Relaxed structures: Cmcm ScSi(010) on Pnma IrGe(101)

2 cells of ScSi(010) on 1 of IrGe(101), with [001] along [010]; the film is strained by +5.0% and −3.1% in the plane and −0.3% along its normal. The learned potential PET-MAD placed the film on the substrate, for up to three pairs of terminations. DFT then relaxed up to 6 Å on each side of the interface, with the rest of the substrate held and the rest of the film rigid, and the same atoms of each slab alone.

The interface (12 Ge, 12 Ir, 12 Sc and 12 Si atoms), relaxed in r2SCAN+rVV10:
48
Lattice="3.5508 0 0 0 8.3684 0 0 0 40.32" pbc="T T F"
Ge 0.878 4.125 7.458
Ge 0.882 0.563 7.99
Ir 2.655 2.366 8.153
Ir 0.885 6.476 8.305
Ir 2.659 -0.001 9.799
Ir 0.886 4.107 9.903
Ge 2.662 5.872 9.899
Ge 2.664 2.381 10.596
Ge 0.885 0.283 11.523
Ge 0.889 5.189 12.179
Ir 0.889 2.697 12.303
Ir 2.664 6.907 12.255
Ge 2.664 2.203 13.95
Ir 2.664 4.705 14.027
Ir 0.888 0.499 14.102
Ge 2.664 7.14 14.673
Ge 0.889 4.831 15.824
Ir 2.664 3.056 16.248
Ir 0.888 7.261 16.389
Ge 0.888 1.387 16.849
Ge 2.664 7.699 18.132
Ge 2.664 4.316 18.315
Ir 2.664 1.802 18.778
Ir 0.888 5.998 18.878
Sc 0.888 8.297 20.386
Sc 0.888 3.757 20.493
Si 2.664 6.024 20.802
Si 2.664 1.829 21.146
Si 0.888 6.025 22.578
Si 0.888 1.826 22.681
Sc 2.664 4.003 23.123
Sc 2.664 8.04 23.116
Sc 0.888 1.837 25.343
Sc 0.888 6.022 25.343
Si 2.664 3.93 25.888
Si 2.664 8.114 25.888
Si 0.888 3.929 27.507
Si 0.888 8.113 27.507
Sc 2.664 1.837 28.052
Sc 2.664 6.021 28.052
Sc 0.882 3.93 30.235
Sc 0.882 8.114 30.235
Si 2.657 1.838 30.805
Si 2.657 6.022 30.805
Si 0.883 1.84 32.431
Si 0.883 6.024 32.431
Sc 2.657 3.935 32.808
Sc 2.657 8.119 32.808

The slab of Pnma IrGe(101) alone (12 Ge and 12 Ir atoms), relaxed in r2SCAN+rVV10:
24
Lattice="3.5508 0 0 0 8.3684 0 0 0 25.6" pbc="T T F"
Ge 0.878 4.125 7.12
Ge 0.882 0.563 7.652
Ir 2.655 2.366 7.814
Ir 0.885 6.476 7.967
Ir 2.659 -0.001 9.46
Ir 0.886 4.107 9.565
Ge 2.662 5.872 9.56
Ge 2.664 2.381 10.257
Ge 0.885 0.283 11.184
Ge 0.889 5.189 11.841
Ir 2.664 6.907 11.916
Ir 0.889 2.697 11.964
Ir 2.664 4.688 13.638
Ir 0.888 0.443 13.701
Ge 2.664 2.183 13.748
Ge 2.665 7.071 14.418
Ge 0.889 4.962 15.365
Ge 0.889 1.486 15.988
Ir 2.665 3.26 16.037
Ir 0.89 7.342 16.178
Ir 2.665 0.857 17.542
Ir 0.89 4.941 17.821
Ge 2.665 6.738 17.93
Ge 2.665 3.185 18.471

The strained slab of Cmcm ScSi(010) alone (12 Sc and 12 Si atoms), relaxed in r2SCAN+rVV10:
24
Lattice="3.5508 0 0 0 8.3684 0 0 0 25.6" pbc="T T F"
Sc 0.893 4.07 6.652
Sc 0.893 8.254 6.652
Si 2.668 1.978 7.003
Si 2.668 6.162 7.003
Si 0.893 1.978 8.677
Si 0.893 6.162 8.677
Sc 2.668 4.069 9.227
Sc 2.668 8.254 9.227
Sc 0.894 1.977 11.446
Sc 0.894 6.161 11.446
Si 2.669 4.069 11.991
Si 2.669 8.253 11.991
Si 0.893 4.068 13.61
Si 0.893 8.252 13.61
Sc 2.669 1.976 14.155
Sc 2.669 6.16 14.155
Sc 0.888 4.069 16.338
Sc 0.888 8.253 16.338
Si 2.663 1.978 16.909
Si 2.663 6.162 16.909
Si 0.888 1.979 18.534
Si 0.888 6.164 18.534
Sc 2.663 4.074 18.911
Sc 2.663 8.258 18.911
